Relaxed crystal structures

Mo7B2 (Pmmm), relaxed in r2SCAN:
{"group": "Pmmm", "cell": {"a": 3.178, "b": 4.757, "c": 8.088}, "sites": [["Mo", "1a", 0, 0, 0], ["Mo", "1c", 0, 0, 0.5], ["Mo", "1f", 0.5, 0.5, 0], ["Mo", "2r", 0, 0.5, 0.2976], ["Mo", "2s", 0.5, 0, 0.2485], ["B", "2p", 0.5, 0.3258, 0.5]]}

Mo7B2 (Cmmm), relaxed in r2SCAN:
{"group": "Cmmm", "cell": {"a": 3.127, "b": 24.252, "c": 3.157}, "sites": [["Mo", "2a", 0, 0, 0], ["Mo", "4j", 0, 0.435, 0.5], ["Mo", "4i", 0, 0.1279, 0], ["Mo", "4j", 0, 0.3011, 0.5], ["B", "4i", 0, 0.2296, 0]]}

Mo7B2 (C2/m), relaxed in r2SCAN:
{"group": "C2/m", "cell": {"a": 9.427, "b": 3.136, "c": 8.817, "beta": 111.35}, "sites": [["Mo", "2a", 0, 0, 0], ["Mo", "4i", 0.7362, 0, 0.1196], ["Mo", "4i", 0.491, 0, 0.2678], ["Mo", "4i", 0.8432, 0, 0.4552], ["B", "4i", 0.1817, 0, 0.2831]]}

Mo7B2 (P4/mbm), relaxed in r2SCAN:
{"group": "P4/mbm", "cell": {"a": 5.682, "c": 7.695}, "sites": [["Mo", "4g", 0.3245, 0.8245, 0], ["Mo", "8k", 0.1637, 0.6637, 0.2962], ["Mo", "2b", 0, 0, 0.5], ["B", "4e", 0, 0, 0.1627]]}

Mo7B2 (P-4m2), relaxed in r2SCAN:
{"group": "P-4m2", "cell": {"a": 3.138, "c": 96.972}, "sites": [["Mo", "2g", 0, 0.5, 0.0092], ["Mo", "2e", 0, 0, 0.0342], ["Mo", "2f", 0.5, 0.5, 0.0528], ["Mo", "2g", 0, 0.5, 0.0778], ["Mo", "2g", 0.5, 0, 0.0962], ["Mo", "2f", 0.5, 0.5, 0.1213], ["Mo", "2e", 0, 0, 0.1398], ["Mo", "2g", 0.5, 0, 0.165], ["Mo", "2g", 0, 0.5, 0.1829], ["Mo", "2g", 0.5, 0, 0.1985], ["Mo", "2g", 0, 0.5, 0.2148], ["Mo", "2g", 0.5, 0, 0.2311], ["Mo", "2g", 0, 0.5, 0.2475], ["Mo", "2g", 0.5, 0, 0.2637], ["Mo", "2g", 0, 0.5, 0.28], ["Mo", "2g", 0.5, 0, 0.2963], ["Mo", "2g", 0, 0.5, 0.3126], ["Mo", "2g", 0.5, 0, 0.3289], ["Mo", "2g", 0, 0.5, 0.3452], ["Mo", "2g", 0.5, 0, 0.3615], ["Mo", "2g", 0, 0.5, 0.3778], ["Mo", "2g", 0.5, 0, 0.3941], ["Mo", "2g", 0, 0.5, 0.4104], ["Mo", "2g", 0.5, 0, 0.4267], ["Mo", "2g", 0, 0.5, 0.443], ["Mo", "2g", 0.5, 0, 0.4593], ["Mo", "2g", 0, 0.5, 0.4756], ["Mo", "2g", 0.5, 0, 0.4919], ["B", "2g", 0.5, 0, 0.0165], ["B", "2f", 0.5, 0.5, 0.0271], ["B", "2e", 0, 0, 0.06], ["B", "2g", 0.5, 0, 0.0706], ["B", "2g", 0, 0.5, 0.1035], ["B", "2e", 0, 0, 0.1141], ["B", "2f", 0.5, 0.5, 0.147], ["B", "2g", 0, 0.5, 0.1575]]}

Mo7B2 (Pmmn), relaxed in r2SCAN:
{"group": "Pmmn", "origin": 1, "cell": {"a": 3.151, "b": 3.126, "c": 96.944}, "sites": [["Mo", "2b", 0, 0.5, 0.0092], ["Mo", "2a", 0, 0, 0.0343], ["Mo", "2a", 0.5, 0.5, 0.0528], ["Mo", "2b", 0.5, 0, 0.0779], ["Mo", "2b", 0, 0.5, 0.0963], ["Mo", "2a", 0, 0, 0.1214], ["Mo", "2a", 0.5, 0.5, 0.1399], ["Mo", "2b", 0.5, 0, 0.1652], ["Mo", "2b", 0, 0.5, 0.1829], ["Mo", "2b", 0.5, 0, 0.1986], ["Mo", "2b", 0, 0.5, 0.2149], ["Mo", "2b", 0.5, 0, 0.2312], ["Mo", "2b", 0, 0.5, 0.2475], ["Mo", "2b", 0.5, 0, 0.2638], ["Mo", "2b", 0, 0.5, 0.2801], ["Mo", "2b", 0.5, 0, 0.2964], ["Mo", "2b", 0, 0.5, 0.3127], ["Mo", "2b", 0.5, 0, 0.3289], ["Mo", "2b", 0, 0.5, 0.3452], ["Mo", "2b", 0.5, 0, 0.3615], ["Mo", "2b", 0, 0.5, 0.3778], ["Mo", "2b", 0.5, 0, 0.3941], ["Mo", "2b", 0, 0.5, 0.4104], ["Mo", "2b", 0.5, 0, 0.4267], ["Mo", "2b", 0, 0.5, 0.443], ["Mo", "2b", 0.5, 0, 0.4593], ["Mo", "2b", 0, 0.5, 0.4756], ["Mo", "2b", 0.5, 0, 0.4919], ["B", "2b", 0.5, 0, 0.0165], ["B", "2a", 0.5, 0.5, 0.027], ["B", "2a", 0, 0, 0.0601], ["B", "2b", 0, 0.5, 0.0705], ["B", "2b", 0.5, 0, 0.1036], ["B", "2a", 0.5, 0.5, 0.1141], ["B", "2a", 0, 0, 0.1471], ["B", "2b", 0, 0.5, 0.1575]]}

Mo7B2 (P21/m), relaxed in r2SCAN:
{"group": "P2_1/m", "cell": {"a": 4.479, "b": 3.119, "c": 17.239, "beta": 90.36}, "sites": [["Mo", "2e", 0.2553, 0.25, 0.9735], ["Mo", "2e", 0.5074, 0.25, 0.1547], ["Mo", "2e", 0.9943, 0.75, 0.187], ["Mo", "2e", 0.493, 0.75, 0.3047], ["Mo", "2e", 0.9949, 0.25, 0.3083], ["Mo", "2e", 0.4985, 0.25, 0.4347], ["Mo", "2e", 0.998, 0.75, 0.436], ["B", "2e", 0.0284, 0.25, 0.0937], ["B", "2e", 0.2508, 0.75, 0.0744]]}

Mo7B2 (Pmmn), relaxed in r2SCAN:
{"group": "Pmmn", "origin": 2, "cell": {"a": 3.126, "b": 3.152, "c": 48.472}, "sites": [["Mo", "2a", 0.25, 0.25, 0.0163], ["Mo", "2a", 0.25, 0.25, 0.0815], ["Mo", "2a", 0.25, 0.25, 0.1466], ["Mo", "2a", 0.25, 0.25, 0.2118], ["Mo", "2a", 0.25, 0.25, 0.277], ["Mo", "2a", 0.25, 0.25, 0.3438], ["Mo", "2a", 0.25, 0.25, 0.5184], ["Mo", "2a", 0.25, 0.25, 0.6917], ["Mo", "2a", 0.25, 0.25, 0.7557], ["Mo", "2a", 0.25, 0.25, 0.8209], ["Mo", "2a", 0.25, 0.25, 0.886], ["Mo", "2a", 0.25, 0.25, 0.9512], ["Mo", "2b", 0.25, 0.75, 0.4314], ["Mo", "2b", 0.25, 0.75, 0.6056], ["B", "2a", 0.25, 0.25, 0.4669], ["B", "2a", 0.25, 0.25, 0.6409], ["B", "2b", 0.25, 0.75, 0.3799], ["B", "2b", 0.25, 0.75, 0.554]]}
